Relaxed point defects in ScSnS2Br (Pnma)

Each is one defect in a periodic cell, named by the atoms that it adds and removes. Nearby atoms may have rearranged, and its site needn't be the most stable one. Unless it was free, the lattice is the bulk crystal's, which may come from another functional.

One interstitial Sc atom (Br12S24Sc13Sn12, charge +3), loosely relaxed in r2SCAN+rVV10:
61
Lattice="8.9779 -3.8461 0 0 11.5383 0 0 3.8461 14.19" pbc="T T T"
S 5.983 0.935 0.023
S 5.988 4.841 0.036
Sc 1.497 0.957 0.455
Sc 1.345 4.883 0.632
Sc 1.368 8.591 0.603
S 8.873 6.794 1.435
S 8.881 -1.04 1.47
S 8.879 2.896 1.474
Sn 4.642 -0.913 1.733
Sn 4.92 2.874 1.772
Sn 4.635 6.651 1.802
Sc 7.368 8.649 1.879
Br 2.832 0.946 2.863
Br 2.793 4.803 2.936
Br 2.713 8.672 2.936
Br 7.264 0.949 4.153
Br 7.291 4.826 4.163
Br 7.16 8.666 4.383
Sn 0.264 6.739 5.22
Sn 0.452 2.916 5.421
Sn 0.466 10.547 5.4
S 4.35 2.861 5.645
S 4.318 6.752 5.649
S 4.311 10.581 5.691
Sc 5.792 0.941 6.377
Sc 5.75 4.836 6.385
Sc 5.679 8.649 6.581
S 1.447 4.779 7.088
S 1.423 8.684 7.081
S 1.47 12.515 7.145
S 7.519 -0.977 7.262
S 7.528 2.877 7.263
S 7.524 6.762 7.251
Sc 3.225 2.935 7.854
Sc 3.18 6.699 7.864
Sc 3.161 10.549 7.883
S 4.654 4.829 8.628
S 4.636 0.959 8.675
S 4.556 8.637 8.725
Sn 8.63 0.994 9.03
Sn 8.552 4.792 8.977
Sn 8.576 8.653 9.003
Br 1.71 6.74 10.091
Br 1.949 2.892 10.224
Br 1.895 10.585 10.238
Br 6.302 2.908 11.076
Br 6.3 10.557 11.062
Br 6.312 6.738 11.161
Sn 3.991 12.497 11.242
Sn 4.285 4.835 12.185
Sn 4.236 8.66 12.245
S 0.175 4.811 12.558
S 0.166 12.49 12.63
S 0.176 8.667 12.653
Sc 7.73 2.907 13.302
Sc 7.719 10.555 13.285
Sc 7.714 6.737 13.455
S 3.039 2.862 13.956
S 3.083 6.761 14.043
S 3.027 10.553 14.032
S 6.032 12.484 14.096

One interstitial Sn atom (Br12S24Sc12Sn13, charge +4), relaxed in r2SCAN+rVV10:
61
Lattice="8.9779 -3.8461 0 0 11.5383 0 0 3.8461 14.19" pbc="T T T"
S 5.99 0.953 0.04
S 5.936 4.8 0.06
Sc 1.51 8.664 0.314
Sc 1.376 1.002 0.729
Sc 1.378 4.744 0.715
S 8.88 -0.963 1.516
S 8.937 3.017 1.498
S 8.911 6.582 1.499
Sn 4.963 -0.926 1.729
Sn 4.83 6.732 1.666
Sn 4.694 2.818 1.888
Br 2.804 8.646 2.891
Br 2.736 0.887 3.007
Br 2.803 4.845 2.964
Sn 0.106 8.641 3.275
Br 6.509 4.874 3.836
Br 7.397 1.101 4.154
Br 7.402 8.542 4.174
Sn 0.278 2.902 5.094
S 4.292 2.848 5.597
Sn 0.276 10.561 5.628
S 4.346 10.558 5.606
Sn 0.308 6.79 5.665
S 4.246 6.773 5.681
Sc 5.761 0.937 6.344
Sc 5.628 4.824 6.424
Sc 5.75 8.651 6.391
S 1.398 4.963 6.971
S 1.403 12.364 6.965
S 7.556 -0.955 7.16
S 1.429 8.672 7.165
S 7.414 2.986 7.275
S 7.414 6.656 7.279
Sc 3.224 2.825 7.797
Sc 3.282 10.568 7.873
Sc 3.231 6.763 7.952
S 4.658 0.984 8.608
S 4.548 4.758 8.642
S 4.689 8.667 8.649
Sn 8.543 0.945 8.963
Sn 8.584 8.674 9.012
Sn 8.696 4.826 9.275
Br 1.633 2.889 9.951
Br 1.779 10.597 10.112
Br 1.706 6.717 10.171
Br 6.375 2.905 11.136
Br 6.306 6.709 11.141
Br 6.283 10.56 11.123
Sn 4.377 12.534 12.09
Sn 4.231 4.797 12.245
Sn 4.176 8.625 12.231
S 0.09 12.5 12.54
S 0.185 4.727 12.747
S 0.159 8.725 12.737
Sc 7.639 6.763 13.419
Sc 7.653 10.548 13.4
Sc 7.772 2.873 13.461
S 3.053 10.54 13.919
S 3.116 2.926 14.038
S 3.023 6.708 14.054
S 6.005 12.507 14.169

One interstitial Sn atom (Br12S24Sc12Sn13, charge +2), loosely relaxed in r2SCAN+rVV10:
61
Lattice="8.9779 -3.8461 0 0 11.5383 0 0 3.8461 14.19" pbc="T T T"
S 5.994 4.788 0.009
Sc 1.546 8.674 0.313
Sc 1.391 1.01 0.69
Sc 1.393 4.772 0.674
S 8.973 2.988 1.43
S 8.953 6.637 1.436
S 8.911 -0.953 1.494
Sn 4.988 -0.913 1.737
Sn 4.887 6.724 1.685
Sn 4.766 2.842 1.826
Br 2.957 8.688 2.765
Br 2.836 4.843 2.917
Br 2.796 0.919 2.953
Sn 0.092 8.649 3.284
Br 6.445 4.804 3.881
Br 7.179 0.966 4.127
Br 7.17 8.635 4.127
Sn 0.159 2.874 5.231
Sn 0.399 6.58 5.571
Sn 0.414 10.717 5.568
S 4.228 2.859 5.667
S 4.197 6.74 5.703
S 4.251 10.565 5.654
Sc 5.69 0.955 6.395
Sc 5.687 8.642 6.402
Sc 5.626 4.806 6.47
S 1.415 8.651 7.102
S 7.451 -0.97 7.234
S 7.431 2.908 7.23
S 1.404 4.789 7.153
S 7.435 6.696 7.215
S 1.414 12.506 7.168
Sc 3.175 2.856 7.891
Sc 3.219 10.565 7.923
Sc 3.182 6.745 7.96
S 4.62 0.967 8.669
S 4.574 4.792 8.693
S 4.633 8.652 8.678
Sn 8.541 0.936 9.042
Sn 8.613 4.815 9.066
Sn 8.574 8.656 9.081
Br 1.666 2.892 10.115
Br 1.732 10.562 10.143
Br 1.676 6.731 10.168
Br 6.372 2.907 11.135
Br 6.361 6.723 11.109
Br 6.312 10.567 11.131
Sn 4.389 12.542 12.078
Sn 4.248 4.822 12.215
Sn 4.217 8.631 12.213
S 0.132 12.511 12.535
S 0.198 4.773 12.706
S 0.193 8.693 12.697
Sc 7.704 6.747 13.393
Sc 7.715 10.569 13.405
Sc 7.786 2.888 13.452
S 3.105 10.545 13.903
S 3.152 2.949 13.986
S 3.053 6.723 14.016
S 6.024 4.827 14.174
S 6.031 12.515 14.159

One interstitial Sn atom (Br12S24Sc12Sn13, charge +3, atomic moments summing to 0.7 μB), relaxed in r2SCAN+rVV10:
61
Lattice="8.9779 -3.8461 0 0 11.5383 0 0 3.8461 14.19" pbc="T T T"
S 6.002 0.963 0.001
S 5.957 4.793 0.017
Sc 1.523 8.663 0.29
Sc 1.381 1 0.697
Sc 1.381 4.762 0.68
S 8.944 3.011 1.446
S 8.892 -0.958 1.484
S 8.927 6.595 1.454
Sn 4.947 -0.921 1.726
Sn 4.839 6.739 1.661
Sn 4.727 2.828 1.843
Br 2.854 8.671 2.805
Br 2.809 4.845 2.935
Br 2.751 0.891 2.977
Sn 0.078 8.64 3.267
Br 6.459 4.859 3.853
Br 7.309 1.041 4.156
Br 7.309 8.589 4.173
Sn 0.228 2.895 5.187
S 4.263 2.855 5.643
Sn 0.384 6.699 5.645
Sn 0.355 10.625 5.616
S 4.3 10.568 5.648
S 4.221 6.764 5.702
Sc 5.737 0.951 6.378
Sc 5.726 8.649 6.406
Sc 5.626 4.818 6.462
S 1.408 4.867 7.079
S 1.416 12.439 7.075
S 7.51 -0.959 7.213
S 1.432 8.657 7.165
S 7.442 2.955 7.262
S 7.437 6.673 7.264
Sc 3.193 2.847 7.853
Sc 3.25 10.569 7.909
Sc 3.214 6.746 7.971
S 4.637 0.979 8.643
S 4.564 4.767 8.685
S 4.663 8.66 8.673
Sn 8.548 0.943 9.013
Sn 8.592 8.666 9.063
Sn 8.671 4.811 9.208
Br 1.661 2.891 10.047
Br 1.77 10.576 10.149
Br 1.72 6.721 10.195
Br 6.369 2.899 11.128
Br 6.341 6.717 11.099
Br 6.295 10.565 11.117
Sn 4.366 12.534 12.083
Sn 4.236 4.808 12.221
Sn 4.184 8.623 12.203
S 0.104 12.505 12.515
S 0.192 4.752 12.713
S 0.174 8.704 12.701
Sc 7.771 2.878 13.439
Sc 7.666 6.751 13.387
Sc 7.683 10.563 13.386
S 3.07 10.539 13.882
S 3.127 2.936 13.992
S 3.027 6.717 14.019
S 6.011 12.513 14.147

One interstitial Sn atom (Br12S24Sc12Sn13, charge +1, atomic moments summing to 0.5 μB), loosely relaxed in r2SCAN+rVV10:
61
Lattice="8.9779 -3.8461 0 0 11.5383 0 0 3.8461 14.19" pbc="T T T"
S 5.991 0.988 0.005
S 5.919 4.782 0.012
S 5.969 8.675 0.001
Sc 1.503 8.685 0.319
Sc 1.352 1.003 0.669
Sc 1.34 4.767 0.681
S 8.93 3.015 1.446
S 8.906 6.626 1.447
S 8.866 -0.968 1.492
Sn 4.936 -0.916 1.723
Sn 4.797 6.722 1.682
Sn 4.681 2.813 1.826
Br 2.852 8.699 2.789
Br 2.746 4.83 2.941
Br 2.695 0.907 2.968
Sn 0 8.658 3.302
Br 6.328 4.788 3.701
Br 7.228 0.984 4.093
Br 7.155 8.619 4.065
Sn 0.166 2.848 5.206
Sn 0.52 6.582 5.593
Sn 0.571 10.725 5.566
S 4.25 2.836 5.661
S 4.162 6.744 5.683
S 4.228 10.58 5.662
Sc 5.752 0.94 6.371
Sc 5.668 4.819 6.362
Sc 5.701 8.642 6.362
S 7.47 6.646 7.035
S 7.427 -0.994 7.126
S 7.468 2.966 7.114
S 1.461 8.67 7.123
S 1.449 4.715 7.231
S 1.453 12.561 7.276
Sc 3.273 2.855 7.92
Sc 3.242 6.731 7.993
Sc 3.27 10.588 7.975
S 4.72 4.818 8.64
S 4.741 0.952 8.659
S 4.693 8.65 8.658
Sn 8.47 4.833 8.885
Sn 8.713 0.615 9.19
Sn 8.693 8.914 9.231
Br 1.763 6.734 10.191
Br 1.86 10.582 10.217
Br 2.225 2.916 10.408
Br 6.33 2.909 11.149
Br 6.333 6.76 11.116
Br 6.243 10.534 11.158
Sn 4.319 12.555 12.034
Sn 4.237 4.837 12.146
Sn 4.137 8.625 12.183
S 0.083 12.538 12.528
S 0.122 4.762 12.696
S 0.141 8.699 12.71
Sc 7.656 6.758 13.408
Sc 7.642 10.561 13.44
Sc 7.732 2.898 13.471
S 3.019 10.53 13.913
S 3.103 2.963 13.994
S 2.977 6.724 14.018

Br in place of one Sc atom (Br13S24Sc11Sn12, charge +2), loosely relaxed in r2SCAN+rVV10:
60
Lattice="8.9779 -3.8461 0 0 11.5383 0 0 3.8461 14.19" pbc="T T T"
S 5.947 8.656 0.102
S 5.937 0.937 0.177
S 5.942 4.815 0.208
Sc 1.347 4.864 0.65
Br 1.126 0.964 0.657
Sc 1.309 8.595 0.664
S 8.84 -1.012 1.546
S 8.876 2.857 1.495
S 8.79 6.802 1.52
Sn 4.671 -0.985 1.986
Sn 4.752 6.761 1.958
Sn 4.718 2.868 2.095
Br 2.706 0.962 3.029
Br 2.722 4.812 2.981
Br 2.641 8.668 2.998
Br 7.251 0.924 4.003
Br 7.241 4.849 4.001
Br 7.236 8.662 4.106
Sn 0.386 6.736 5.22
Sn 0.347 2.872 5.255
Sn 0.365 10.589 5.292
S 4.374 2.887 5.528
S 4.357 6.744 5.571
S 4.357 10.573 5.56
Sc 5.793 0.957 6.312
Sc 5.796 4.83 6.316
Sc 5.784 8.654 6.357
S 1.497 4.821 6.976
S 1.488 8.642 7
S 1.476 12.504 7.008
S 7.547 2.882 7.103
S 7.547 -0.943 7.17
S 7.545 6.723 7.179
Sc 3.256 2.885 7.789
Sc 3.261 6.727 7.824
Sc 3.249 10.58 7.806
S 4.684 0.971 8.544
S 4.692 4.793 8.547
S 4.673 8.667 8.584
Sn 8.67 0.98 8.846
Sn 8.682 4.798 8.913
Sn 8.693 8.657 8.956
Br 1.777 2.891 10.062
Br 1.834 6.734 10.113
Br 1.771 10.579 10.078
Br 6.265 2.866 11.202
Br 6.254 10.612 11.173
Br 6.178 6.735 11.253
Sn 4.192 8.647 12.293
Sn 4.189 12.516 12.325
Sn 4.166 4.82 12.394
S 0.173 4.81 12.75
S 0.1 8.636 12.707
S 0.074 12.501 12.7
Sc 7.545 10.481 13.449
Sc 7.554 2.977 13.482
Sc 7.645 6.712 13.507
S 2.995 2.823 14.086
S 3.087 6.772 14.12
S 3.045 10.595 14.099

Br in place of one Sc atom (Br13S24Sc11Sn12, charge -2), loosely relaxed in r2SCAN+rVV10:
60
Lattice="8.9779 -3.8461 0 0 11.5383 0 0 3.8461 14.19" pbc="T T T"
S 6.018 4.797 0.047
S 3.085 6.7 0.071
S 6.061 8.509 0.105
S 3.173 3.132 0.172
S 6.013 1 0.288
Sc 1.285 8.761 0.811
Sc 1.232 4.793 0.97
S 8.802 6.713 1.441
S 8.853 2.957 1.606
S 8.706 -0.817 1.687
Sn 5.076 6.678 1.781
Sn 4.838 -0.991 1.894
Sn 4.806 2.83 2.137
Br 2.929 0.934 2.823
Br 2.743 8.655 3.062
Br 2.605 4.815 3.25
Br 7.246 4.837 4.144
Br 7.192 8.62 4.108
Br 7.198 0.989 4.157
Sn 0.277 2.87 5.055
Sn 0.326 6.743 5.156
Sn 0.338 10.6 5.174
S 4.383 2.869 5.589
S 4.376 6.727 5.586
S 4.354 10.582 5.609
Sc 5.774 0.948 6.427
Sc 5.773 4.806 6.39
Sc 5.76 8.662 6.389
S 1.467 4.791 6.894
S 1.442 8.667 6.958
S 1.46 12.5 6.966
S 7.528 -0.991 7.129
S 7.524 2.9 7.146
S 7.538 6.732 7.155
Sc 3.19 2.883 7.759
Sc 3.196 6.717 7.756
Sc 3.191 10.583 7.803
S 4.606 0.975 8.605
S 4.604 4.805 8.583
S 4.594 8.638 8.576
Sn 8.685 0.948 8.894
Sn 8.626 4.811 8.904
Sn 8.648 8.664 8.932
Br 1.759 2.896 10.033
Br 1.701 6.721 9.99
Br 1.708 10.546 10.034
Br 6.379 10.457 11.072
Br 6.383 6.698 11.247
Br 6.128 2.977 11.393
S 8.545 0.792 12.043
Sn 4.155 12.435 12.493
Sn 4.301 4.83 12.556
Sn 4.012 8.658 12.567
S 0.277 12.421 12.713
S 0.214 8.643 12.824
Br 1.287 5.398 13.23
Sc 7.783 6.719 13.548
Sc 7.72 10.402 13.483
Sc 7.852 2.823 13.641
S 3.2 2.724 14.066

Br in place of one Sc atom (Br13S24Sc11Sn12, charge -4), loosely relaxed in r2SCAN+rVV10:
60
Lattice="8.9779 -3.8461 0 0 11.5383 0 0 3.8461 14.19" pbc="T T T"
Sc 1.239 4.823 0.69
Sc 1.358 8.518 0.695
Br 2.642 1.012 1.243
Sn 4.807 -0.854 1.523
S 8.765 -0.814 1.456
Sn 4.705 2.893 1.533
S 8.769 2.883 1.465
S 8.913 6.604 1.49
Sn 4.944 6.748 1.747
Br 2.724 4.719 2.945
Br 2.678 8.696 3.013
Br 6.579 4.653 3.739
Br 7.122 8.589 3.997
Br 1.847 0.615 4.141
Sn 0.031 10.236 4.067
Br 7.136 0.924 4.16
Sn 0.53 6.683 5.419
Sn 0.407 2.825 5.469
S 4.238 2.794 5.643
S 4.265 6.783 5.592
S 4.383 10.568 5.646
Sc 5.679 4.811 6.249
Sc 5.802 0.937 6.449
Sc 5.782 8.647 6.4
S 7.453 3.013 7.007
S 7.508 6.673 7.036
S 1.492 8.585 7.074
S 1.453 4.911 7.154
S 7.455 -1.049 7.267
S 1.444 12.642 7.295
Sc 3.219 6.726 7.849
Sc 3.155 10.606 7.812
Sc 3.209 2.92 7.869
S 4.622 0.964 8.644
S 4.704 4.819 8.558
S 4.647 8.697 8.608
Sn 8.43 4.82 8.688
Sn 8.437 8.579 8.891
Sn 8.815 1.174 10.095
Br 1.792 10.547 10.092
Br 1.829 2.943 10.234
Br 2.083 6.876 10.278
Br 6.923 10.631 10.934
Br 6.282 2.833 11.179
Br 6.131 6.796 11.207
Sn 4.373 8.906 12.113
Sn 4.361 12.263 12.211
S 0.345 4.942 12.627
Sn 3.244 4.86 12.591
S 0.109 8.722 12.623
S 0.226 12.429 12.658
Sc 7.678 6.742 13.424
Sc 7.968 10.591 13.447
Sc 7.741 2.978 13.519
S 3.185 2.361 13.748
S 3.151 7.309 13.652
S 5.864 4.811 14.068
S 6.157 12.39 14.146
S 6.081 8.843 14.15
S 3.037 10.566 14.162

Br in place of one Sc atom (Br13S24Sc11Sn12, charge +1, atomic moments summing to 0.7 μB), loosely relaxed in r2SCAN+rVV10:
60
Lattice="8.9779 -3.8461 0 0 11.5383 0 0 3.8461 14.19" pbc="T T T"
S 5.897 0.949 0.148
S 5.984 4.855 0.105
S 5.973 8.67 0.121
Sc 1.397 4.911 0.589
Br 0.979 1.139 0.734
Sc 1.283 8.578 0.706
S 8.831 -0.91 1.548
S 8.831 2.798 1.472
S 8.559 6.382 1.61
Sn 4.734 2.921 1.939
Sn 4.851 6.764 1.888
Sn 4.615 -0.962 1.966
Br 2.728 4.816 2.949
Br 2.736 1.028 3.017
Br 2.669 8.637 3.017
Br 7.252 0.921 4.04
Br 7.229 4.758 4.116
Br 7.268 8.648 4.097
Sn 0.376 6.707 5.228
Sn 0.387 2.869 5.282
Sn 0.33 10.564 5.256
S 4.363 2.882 5.568
S 4.371 6.722 5.587
S 4.373 10.557 5.561
Sc 5.787 0.954 6.323
Sc 5.779 4.803 6.382
Sc 5.795 8.637 6.36
S 1.502 4.805 6.999
S 1.493 8.629 6.993
S 1.479 12.493 7.008
S 7.551 2.861 7.135
S 7.555 -0.953 7.177
S 7.546 6.709 7.185
Sc 3.256 2.871 7.809
Sc 3.261 6.726 7.827
Sc 3.255 10.569 7.791
S 4.68 0.951 8.557
S 4.666 4.792 8.595
S 4.68 8.662 8.583
Sn 8.652 0.968 8.865
Sn 8.709 4.79 8.929
Sn 8.691 8.643 8.969
Br 1.77 10.567 10.049
Br 1.767 2.874 10.074
Br 1.837 6.738 10.113
Br 6.426 10.673 11.137
Br 6.241 2.894 11.192
Br 6.164 6.725 11.224
Sn 4.259 8.711 12.244
Sn 4.162 12.548 12.39
Sn 4.025 4.861 12.459
S 0.092 8.636 12.664
S 0.137 12.457 12.679
S 0.166 4.844 12.796
Sc 7.525 3.001 13.445
Sc 7.651 6.719 13.457
Sc 7.642 10.472 13.456
S 3.184 6.96 13.979
S 2.942 2.822 14.125
S 3.074 10.617 14.113

Br in place of one Sc atom (Br13S24Sc11Sn12, charge -1, atomic moments summing to 0.7 μB), loosely relaxed in r2SCAN+rVV10:
60
Lattice="8.9779 -3.8461 0 0 11.5383 0 0 3.8461 14.19" pbc="T T T"
S 5.995 4.813 0.1
S 3.097 6.711 0.054
S 6.053 8.545 0.101
S 3.202 3.113 0.16
S 6.024 0.932 0.34
Sc 1.311 4.894 0.829
Sc 1.253 8.739 0.795
S 8.793 6.716 1.425
S 8.788 -0.844 1.602
S 8.831 2.896 1.58
Sn 5.083 6.704 1.8
Sn 4.694 -1.02 2.004
Sn 4.698 2.853 2.27
Br 2.815 0.938 2.841
Br 2.644 8.665 3.092
Br 2.635 4.813 3.167
Br 7.228 0.936 4.106
Br 7.279 4.825 4.126
Br 7.242 8.637 4.1
Sn 0.341 2.854 5.176
Sn 0.354 6.736 5.175
Sn 0.356 10.585 5.159
S 4.403 2.87 5.583
S 4.395 6.724 5.573
S 4.378 10.576 5.59
Sc 5.802 0.941 6.4
Sc 5.805 4.817 6.38
Sc 5.789 8.652 6.374
S 1.506 4.789 6.923
S 1.47 8.652 6.954
S 1.492 12.504 6.989
S 7.552 -0.989 7.146
S 7.551 2.882 7.141
S 7.565 6.735 7.146
Sc 3.241 2.883 7.791
Sc 3.24 6.723 7.765
Sc 3.231 10.569 7.8
S 4.651 0.959 8.591
S 4.652 4.812 8.576
S 4.638 8.638 8.573
Sn 8.714 0.951 8.88
Sn 8.668 4.816 8.896
Sn 8.683 8.649 8.944
Br 1.733 6.727 10.002
Br 1.746 10.549 10.04
Br 1.793 2.891 10.064
Br 6.32 10.467 11.093
Br 6.056 3.003 11.339
Br 6.251 6.696 11.297
S 8.506 0.834 12.054
Sn 4.086 8.639 12.498
Sn 4.157 12.435 12.457
Sn 4.24 4.807 12.677
S 0.228 12.419 12.7
S 0.155 8.667 12.757
Br 1.224 5.415 13.267
Sc 7.725 6.741 13.536
Sc 7.682 10.406 13.478
Sc 7.725 2.895 13.552
S 3.158 2.696 14.095

Br in place of one Sc atom (Br13S24Sc11Sn12, charge -3, atomic moments summing to 0.8 μB), relaxed in r2SCAN+rVV10:
60
Lattice="8.9779 -3.8461 0 0 11.5383 0 0 3.8461 14.19" pbc="T T T"
Sc 1.257 4.818 0.713
Sc 1.367 8.557 0.709
S 8.811 -0.829 1.47
S 8.805 2.897 1.488
S 8.936 6.65 1.504
Sn 4.923 -0.87 1.567
Sn 4.845 2.83 1.565
Br 2.708 1.013 1.689
Sn 4.841 6.734 1.801
Br 2.788 4.783 2.926
Br 2.728 8.699 3.004
Br 6.583 4.653 3.753
Br 7.122 8.586 3.977
Br 7.156 0.958 4.136
Sn 8.89 6.344 4.062
Br 1.883 0.61 4.339
Sn 0.309 2.993 5.405
Sn 0.49 6.765 5.391
S 4.274 2.814 5.595
S 4.273 6.771 5.574
S 4.413 10.564 5.628
Sc 5.684 4.818 6.294
Sc 5.794 0.96 6.439
Sc 5.775 8.628 6.378
S 7.501 6.675 7.028
S 1.507 8.618 7.045
S 7.458 3.015 7.052
S 1.429 4.909 7.058
S 1.437 12.58 7.145
S 7.455 -1.026 7.247
Sc 3.185 2.912 7.795
Sc 3.199 6.731 7.813
Sc 3.185 10.576 7.805
S 4.606 0.984 8.612
S 4.636 4.804 8.566
S 4.652 8.67 8.591
Sn 8.487 4.847 8.719
Sn 8.444 8.579 8.818
Sn 8.656 1.099 10.086
Br 1.771 2.86 10.138
Br 1.8 10.575 10.065
Br 1.98 6.864 10.22
Br 6.834 10.593 10.965
Br 6.405 2.859 11.13
Br 6.187 6.775 11.206
Sn 4.348 8.784 12.175
Sn 3.133 4.838 12.318
Sn 4.3 12.339 12.264
S 0.372 4.892 12.596
S 0.158 8.726 12.649
S 0.236 12.459 12.684
Sc 7.714 6.745 13.441
Sc 7.784 2.967 13.518
Sc 7.919 10.589 13.468
S 3.151 7.117 13.745
S 3.174 2.526 13.816
S 5.884 4.8 14.077
S 3.056 10.594 14.097
S 6.154 12.423 14.143
S 6.074 8.824 14.181

Br in place of one Sn atom (Br13S24Sc12Sn11, charge +1), relaxed in r2SCAN+rVV10:
60
Lattice="8.9779 -3.8461 0 0 11.5383 0 0 3.8461 14.19" pbc="T T T"
S 5.911 0.941 0.021
S 5.883 4.729 0.031
S 5.91 8.641 0.093
Sc 1.235 4.771 0.613
Sc 1.203 0.928 0.687
Sc 1.249 8.619 0.654
S 8.777 -0.966 1.444
S 8.801 2.86 1.376
S 8.779 6.657 1.468
Sn 4.743 -0.985 1.81
Sn 4.753 2.847 1.771
Sn 4.726 6.688 1.809
Br 2.704 4.794 2.87
Br 2.706 8.608 2.925
Br 2.654 0.909 2.961
Br 7.48 1.221 4.15
Br 7.593 4.676 4.232
Br 7.304 8.802 4.193
Sn 0.742 2.941 5.11
Sn 0.254 10.798 5.438
S 4.494 6.819 5.518
S 4.442 10.589 5.525
S 4.306 2.996 5.613
Sn 8.904 2.99 5.861
Sc 5.732 1.044 6.248
S 1.625 5.211 6.235
Sc 5.782 4.939 6.477
Sc 5.871 8.61 6.465
S 7.594 -0.742 6.923
S 1.353 8.623 6.995
S 1.456 12.673 7.185
S 7.507 6.782 7.324
S 7.226 2.968 7.535
Sc 3.172 6.821 7.702
Sc 3.249 10.648 7.673
Sc 3.316 2.773 7.918
S 4.728 0.887 8.542
S 4.476 4.89 8.58
S 4.555 8.717 8.565
Br 8.395 0.04 8.808
Sn 8.748 4.656 9.344
Sn 0.03 12.588 9.698
Br 1.656 6.556 9.93
Br 1.908 10.498 10.085
Br 2.162 2.77 10.343
Br 6.271 6.717 11.086
Br 6.182 2.846 11.152
Br 6.11 10.489 11.237
Sn 4.105 4.79 12.307
Sn 4.131 8.591 12.255
Sn 4.156 12.462 12.309
S 0.071 4.749 12.644
S 0.09 8.606 12.564
S 0.082 12.487 12.589
Sc 7.644 2.836 13.412
Sc 7.625 6.671 13.389
Sc 7.617 10.565 13.467
S 2.989 2.872 14.047
S 2.996 10.526 14.026
S 2.959 6.668 14.074

Br in place of one Sn atom (Br13S24Sc12Sn11, charge -1), loosely relaxed in r2SCAN+rVV10:
60
Lattice="8.9779 -3.8461 0 0 11.5383 0 0 3.8461 14.19" pbc="T T T"
S 5.898 0.949 0.098
S 5.882 4.768 0.12
S 5.899 8.648 0.137
Sc 1.219 0.945 0.684
Sc 1.216 4.787 0.687
Sc 1.242 8.639 0.686
S 8.788 -0.983 1.475
S 8.798 2.888 1.453
S 8.801 6.702 1.483
Sn 4.761 -0.98 1.877
Sn 4.773 2.859 1.863
Sn 4.749 6.712 1.87
Br 2.69 8.658 2.948
Br 2.666 0.919 2.963
Br 2.67 4.823 2.955
Br 7.232 1.051 3.994
Br 7.21 4.929 4.027
Br 7.273 8.782 4.162
Sn 0.819 3.005 5.271
Sn 0.363 6.751 5.27
Sn 0.224 10.664 5.345
S 4.324 2.97 5.519
S 4.372 6.794 5.547
S 4.394 10.597 5.541
Sc 5.769 1.087 6.234
Sc 5.836 4.882 6.32
Sc 5.8 8.612 6.387
S 7.554 -0.808 6.866
S 1.592 4.866 6.877
S 1.481 8.684 7.026
S 7.496 2.968 7.076
S 1.475 12.604 7.147
S 7.496 6.754 7.238
Sc 3.3 10.635 7.743
Sc 3.27 2.977 7.803
Sc 3.215 6.742 7.794
S 4.71 1.009 8.479
S 4.699 4.865 8.563
S 4.666 8.7 8.566
Br 8.103 -0.099 8.873
Sn 8.642 4.56 8.892
Sn 0.119 12.504 9.5
Br 1.782 6.662 10.052
Br 2.009 10.524 10.161
Br 2.113 2.818 10.272
Br 6.158 2.853 11.222
Br 6.209 6.727 11.194
Br 6.043 10.501 11.335
Sn 4.122 4.805 12.316
Sn 4.087 8.597 12.332
Sn 4.116 12.49 12.329
S 0.059 4.771 12.663
S 0.075 8.632 12.667
S 0.063 12.499 12.652
Sc 7.64 2.855 13.465
Sc 7.624 6.694 13.462
Sc 7.613 10.578 13.504
S 2.994 2.883 14.095
S 2.969 6.698 14.129
S 2.98 10.542 14.097

Br in place of one Sn atom (Br13S24Sc12Sn11, charge -3), loosely relaxed in r2SCAN+rVV10:
60
Lattice="8.9779 -3.8461 0 0 11.5383 0 0 3.8461 14.19" pbc="T T T"
S 5.911 0.969 0.113
S 5.883 4.761 0.094
S 5.884 8.631 0.126
Sc 1.236 4.792 0.699
Sc 1.257 8.629 0.667
Sc 1.248 0.96 0.755
S 8.793 -0.966 1.517
S 8.808 2.882 1.465
S 8.837 6.684 1.501
Sn 4.802 -0.996 1.828
Sn 4.771 2.868 1.833
Sn 4.771 6.701 1.834
Br 2.722 8.656 2.937
Br 2.711 0.92 2.991
Br 2.666 4.783 2.976
Br 7.006 8.568 3.876
Br 7.265 4.865 4.003
Br 7.308 0.99 4.091
Sn 0.598 2.86 5.344
Sn 0.422 6.658 5.304
Sn 0.199 10.644 5.338
S 4.336 6.702 5.515
S 4.451 2.836 5.574
S 4.335 10.646 5.589
Sc 5.748 8.644 6.241
Sc 5.858 4.824 6.283
Sc 5.914 0.947 6.413
S 7.493 -1.126 6.857
S 1.598 4.774 6.866
S 1.504 8.712 7
S 7.562 2.986 7.09
S 7.47 6.722 7.177
S 1.497 12.64 7.22
Sc 3.313 2.914 7.793
Sc 3.247 6.686 7.776
Sc 3.272 10.628 7.845
S 4.746 4.845 8.536
S 4.688 8.651 8.497
S 4.745 0.963 8.582
Sn 8.651 4.685 8.849
Sn 8.512 9.547 9.099
Br 8.4 0.609 9.54
Br 1.962 6.779 10.114
Br 1.989 10.588 10.203
Br 2.342 2.867 10.367
Br 6.243 6.74 11.181
Br 6.124 2.891 11.287
Br 6.04 10.48 11.328
Sn 4.049 8.634 12.228
Sn 4.025 12.514 12.19
Sn 4.116 4.814 12.269
S 0.07 8.622 12.689
S 0.071 12.512 12.677
S 0.085 4.792 12.776
Sc 7.644 2.851 13.518
Sc 7.639 6.715 13.463
Sc 7.634 10.572 13.532
S 3.004 2.889 14.068
S 2.957 6.706 14.14
S 2.964 10.528 14.074
